Relaxed surfaces of CdGa2Se4 (I-4)

Miller indices refer to the conventional cell with roughly a = 5.8 Å, c = 10.8 Å. A slab's termination, or an adsorbate's site, needn't be the most stable one. Unless it was free, the lattice is the bulk crystal's, which may come from another functional.

A (211) slab (5 Cd, 10 Ga and 20 Se atoms), relaxed in r2SCAN+rVV10 with the first 13 atoms held:
35
Lattice="6.7954 0 0 -0.5439 10.6009 0 0 0 26.8049" pbc="T T F"
Se 3.886 9.555 11.28
Ga 5.3 5.238 11.581
Se 3.065 6.107 12.088
Cd 4.349 1.443 12.208
Se 1.823 2.239 12.431
Se 0.739 9.072 13.034
Ga 1.903 4.454 13.463
Se 6.332 4.976 13.789
Ga 0.951 0.659 14.09
Se 5.512 1.528 14.597
Cd 6.251 7.464 14.717
Se 3.726 8.26 14.941
Se 3.185 4.493 15.543
Se 4.586 0.835 7.642
Se 3.231 7.589 7.812
Se 1.717 3.82 8.168
Ga 3.588 2.642 8.69
Cd 0.225 1.748 8.892
Ga 3.063 9.551 9.002
Se 0.607 9.991 9.119
Cd 2.045 6.206 9.622
Se 6.24 6.739 10.004
Se 5.236 3.133 10.381
Ga 6.231 8.964 10.998
Ga 3.85 10.439 15.989
Se 2.044 0.447 16.216
Ga 2.883 6.667 16.59
Se 0.631 7.466 17.123
Cd 2.112 2.865 17.387
Se 6.344 3.546 17.468
Ga 5.926 5.792 17.886
Se 4.922 10.416 18.104
Ga 4.878 1.992 18.644
Se 3.956 6.641 18.707
Se 3.101 2.797 19.77

A (100) slab (6 Cd, 12 Ga and 24 Se atoms), relaxed in r2SCAN+rVV10 with the first 18 atoms held:
42
Lattice="5.7662 0 0 0 10.8725 0 0 0 32.0087" pbc="T T F"
Se 4.301 1.528 12.956
Se 1.276 3.908 13.145
Se 1.607 9.344 13.098
Se 4.348 6.965 13.286
Cd 0 0 14.563
Ga 2.883 2.718 14.563
Ga 0 5.436 14.563
Se 1.418 6.965 15.839
Se 4.49 3.908 15.981
Se 4.16 9.344 16.028
Se 1.465 1.528 16.169
Ga 2.883 0 17.446
Cd 2.883 5.436 17.446
Ga 0 8.154 17.446
Se 4.301 1.528 18.722
Se 1.276 3.908 18.911
Se 1.607 9.344 18.864
Se 4.348 6.965 19.053
Se 4.044 1.273 7.098
Se 1.477 4.147 7.395
Ga 2.913 2.649 8.567
Cd 5.48 0.507 9.003
Ga 0.333 4.991 9.188
Se 1.326 6.961 10.087
Se 4.355 3.878 10.235
Se 4.231 9.393 10.306
Se 1.602 1.552 10.399
Cd 2.867 5.483 11.709
Ga 5.751 8.176 11.724
Ga 2.888 10.855 11.697
Cd 0.016 0.047 20.3
Ga 2.899 2.739 20.285
Ga 5.761 5.419 20.312
Se 1.281 6.988 21.61
Se 4.418 3.957 21.703
Se 4.294 9.314 21.773
Se 1.557 1.525 21.922
Ga 2.551 10.428 22.82
Cd 3.169 5.944 23.006
Ga 5.736 8.085 23.441
Se 1.406 9.583 24.614
Se 4.605 6.71 24.911
